Relaxed surfaces of BaRb6I8 (Fm-3m)

Miller indices refer to the conventional cell with roughly a = 14.8 Å. A slab's termination, or an adsorbate's site, needn't be the most stable one. Unless it was free, the lattice is the bulk crystal's, which may come from another functional.

A (100) slab (2 Ba, 16 I and 12 Rb atoms), relaxed in r2SCAN with the first 15 atoms held:
30
Lattice="10.4734 0 0 0 10.4734 0 0 0 27.2559" pbc="T T F"
I 0 0 11.406
I 5.237 0 11.653
Rb 2.618 2.618 11.653
Rb 7.855 2.618 11.653
I 0 5.237 11.653
Rb 2.618 7.855 11.653
Rb 7.855 7.855 11.653
I 5.237 5.237 11.9
Rb 5.237 0 15.356
I 2.793 2.793 15.356
I 7.68 2.793 15.356
Rb 0 5.237 15.356
Ba 5.237 5.237 15.356
I 2.793 7.68 15.356
I 7.68 7.68 15.356
I 2.408 2.408 7.94
I 8.066 2.408 7.94
I 2.408 8.066 7.94
I 8.066 8.066 7.94
Rb 5.237 0 7.957
Rb 0 5.237 7.957
Ba 0 0 8.054
I 5.237 5.237 18.852
I 5.237 0 19.023
Rb 2.537 2.537 19.006
Rb 7.936 2.537 19.006
I 0 5.237 19.023
Rb 2.537 7.936 19.006
Rb 7.936 7.936 19.006
I 0 0 19.62

A (110) slab (2 Ba, 16 I and 12 Rb atoms), relaxed in r2SCAN with the first 8 atoms held:
30
Lattice="10.4734 0 0 0 14.8117 0 0 0 26.3734" pbc="T T F"
I 2.793 7.406 13.012
I 7.68 7.406 13.012
Rb 2.618 3.703 13.187
Rb 7.855 3.703 13.187
Rb 2.618 11.109 13.187
Rb 7.855 11.109 13.187
I 2.444 0 13.361
I 8.03 0 13.361
I 2.777 7.406 8.097
I 7.732 7.406 8.086
Rb 7.767 3.947 8.17
Rb 7.767 10.865 8.17
Ba 5.128 7.406 10.439
I 10.372 3.568 10.5
Rb 0.104 7.406 10.477
I 10.372 11.244 10.5
I 5.277 3.93 10.622
I 5.277 10.882 10.622
Rb 0.098 0 10.812
Rb 5.335 7.406 15.561
I 0.041 3.476 15.751
I 0.041 11.336 15.751
Rb 5.341 0 15.896
Ba 10.365 0 15.935
I 5.136 3.838 15.873
I 5.136 10.974 15.873
Rb 2.531 3.459 18.203
Rb 2.531 11.353 18.203
I 2.495 0 18.287
I 8.014 0 18.277

A (100) slab (4 Ba, 32 I and 24 Rb atoms), relaxed in r2SCAN with the first 16 atoms held:
60
Lattice="10.4734 0 0 0 20.9469 0 0 0 30.7117" pbc="T T F"
I 5.237 5.237 15.356
I 5.237 15.71 15.356
I 5.237 0 15.603
Rb 2.618 2.618 15.603
Rb 7.855 2.618 15.603
I 0 5.237 15.603
Rb 2.618 7.855 15.603
Rb 7.855 7.855 15.603
I 5.237 10.473 15.603
Rb 2.618 13.092 15.603
Rb 7.855 13.092 15.603
I 0 15.71 15.603
Rb 2.618 18.329 15.603
Rb 7.855 18.329 15.603
I 0 0 15.85
I 0 10.473 15.85
I 0 0 7.303
I 5.237 10.473 8.005
I 0 5.374 8.074
I 0 15.573 8.074
I 5.237 0 8.19
Rb 2.506 2.46 8.225
Rb 7.968 2.46 8.225
Rb 2.506 18.487 8.225
Rb 7.968 18.487 8.225
I 5.237 5.039 8.33
Rb 2.811 7.623 8.274
Rb 7.662 7.623 8.274
Rb 2.811 13.324 8.274
Rb 7.662 13.324 8.274
I 5.237 15.907 8.33
I 2.773 2.808 11.772
I 7.7 2.808 11.772
I 2.822 7.685 11.777
I 7.652 7.685 11.777
I 2.822 13.262 11.777
I 7.652 13.262 11.777
I 2.773 18.139 11.772
I 7.7 18.139 11.772
Rb 5.237 0 12.026
Rb 0 5.213 12.02
Ba 5.237 5.169 11.994
Rb 5.237 10.473 12.018
Rb 0 15.734 12.02
Ba 5.237 15.778 11.994
I 2.478 2.459 19.11
I 7.996 2.459 19.11
I 2.478 18.488 19.11
I 7.996 18.488 19.11
I 2.404 8.07 19.22
I 8.07 8.07 19.22
I 2.404 12.877 19.22
I 8.07 12.877 19.22
Ba 0 10.473 19.255
Rb 5.237 10.473 19.445
Ba 0 0 19.541
Rb 0 5.067 19.575
Rb 0 15.88 19.575
Rb 5.237 0 19.692
I 0 0 22.744

A (210) slab (4 Ba, 32 I and 24 Rb atoms), relaxed in r2SCAN with the first 28 atoms held:
60
Lattice="14.8117 0 0 -7.4058 16.56 0 0 0 27.8235" pbc="T T F"
Rb 0 1.656 11.372
I 3.703 1.656 11.372
Rb 7.406 1.656 11.372
I 11.109 1.656 11.372
Rb -3.703 9.936 11.372
Rb 3.703 9.936 11.372
I 0 10.157 11.483
I 7.406 5.078 12.807
Rb 3.703 4.968 13.028
Rb 11.109 4.968 13.028
I -3.456 13.248 13.028
Ba 0 13.248 13.028
I 3.456 13.248 13.028
I 0 4.857 13.249
I 0 16.339 14.574
Rb 3.703 0 14.684
Rb 11.109 0 14.684
I -3.703 8.28 14.684
Rb 0 8.28 14.684
I 3.703 8.28 14.684
Rb 7.406 8.28 14.684
I 0 0.221 14.795
I 0 11.702 16.119
Ba 0 3.312 16.34
I 3.456 3.312 16.34
I 11.356 3.312 16.34
Rb -3.703 11.592 16.34
Rb 3.703 11.592 16.34
I 0 3.133 8.039
I 7.406 3.525 8.132
I -3.693 11.668 8.142
I 3.693 11.668 8.142
Rb 3.489 3.5 8.205
Rb 11.323 3.5 8.205
Rb 0 11.576 8.163
Rb 7.406 11.841 8.267
I 7.406 15.073 9.576
Ba 7.406 6.503 9.792
I 4.022 6.664 9.753
I 10.79 6.664 9.753
Rb -3.827 14.852 9.806
Rb 3.827 14.852 9.806
I 0 14.812 9.906
I 7.406 9.642 11.19
I 7.406 11.486 16.551
I 0 6.405 17.825
Rb 3.63 6.674 17.946
Rb 11.181 6.674 17.946
I -3.739 14.872 17.912
I 3.739 14.872 17.912
Rb 7.406 14.955 17.877
I 7.406 6.621 17.967
Rb 0 14.891 18.03
Ba 7.406 9.627 19.34
I 0 1.685 19.414
Rb 3.875 1.495 19.506
Rb 10.937 1.495 19.506
I -4.115 9.854 19.648
I 4.115 9.854 19.648
I 7.406 1.25 20.08

A (311) slab (3 Ba, 24 I and 18 Rb atoms), relaxed in r2SCAN with the first 26 atoms held:
45
Lattice="10.4734 0 0 -5.2367 17.3682 0 0 0 31.4561" pbc="T T F"
I 0 15.789 12.341
I 2.444 7.263 12.416
I 8.03 7.263 12.416
Rb 2.618 0.789 13.458
Rb 7.855 0.789 13.458
Ba 0 9.474 13.458
Rb 5.237 9.474 13.458
I -2.444 11.684 14.5
I 2.444 11.684 14.5
I 0 3.158 14.574
I 5.237 3.053 14.798
Rb 2.618 5.526 15.691
Rb 7.855 5.526 15.691
Rb 0 14.21 15.691
I 0 8 16.584
I 5.237 7.895 16.807
I -2.444 16.737 16.882
I 2.444 16.737 16.882
Rb 0 1.579 17.924
Ba 5.237 1.579 17.924
Rb -2.618 10.263 17.924
Rb 2.618 10.263 17.924
I 2.793 3.789 18.966
I 7.68 3.789 18.966
I 0 12.631 19.04
I 5.237 12.526 19.264
I -2.711 15.404 8.083
I 2.711 15.404 8.083
Rb 5.237 0.239 8.974
Ba 5.237 17.293 9.194
I 2.359 2.249 10.181
I 8.114 2.249 10.181
I 0 10.996 10.48
Rb 0 4.867 11.078
Rb -2.466 13.485 11.05
Rb 2.466 13.485 11.05
I 5.237 15.736 12.275
Rb -2.705 14.92 19.968
Rb 2.705 14.92 19.968
Rb 5.237 6.173 20.077
I 0 17.304 21.06
I 0 0.078 21.358
Rb 2.758 2.268 22.25
Rb 7.716 2.268 22.25
I 5.237 4.581 23.257
